Relaxed surfaces of LiScP2S6 (P-31c)

Miller indices refer to the conventional cell with roughly a = 6.0 Å, c = 12.7 Å. A slab's termination, or an adsorbate's site, needn't be the most stable one. Unless it was free, the lattice is the bulk crystal's, which may come from another functional.

A (0001) slab (2 Li, 4 P, 12 S and 2 Sc atoms), relaxed in r2SCAN+rVV10:
20
Lattice="6.1068 0 0 -3.0534 5.2886 0 0 0 24.5883" pbc="T T F"
S -0.925 1.801 7.438
S 1.956 3.587 7.438
S -1.031 5.189 7.438
P 0 3.526 7.974
Sc 0 0 9.067
Li 3.053 1.763 9.058
P 0 3.526 10.16
S 0.927 1.8 10.695
S -1.958 3.586 10.695
S 1.031 5.191 10.695
S 2.022 0.097 13.893
S 5.011 1.702 13.893
S 2.127 3.489 13.893
P 3.053 1.763 14.428
Sc 0 0 15.521
Li 0 3.526 15.53
P 3.053 1.763 16.614
S 4.085 0.1 17.151
S 1.097 1.701 17.151
S 3.978 3.488 17.151
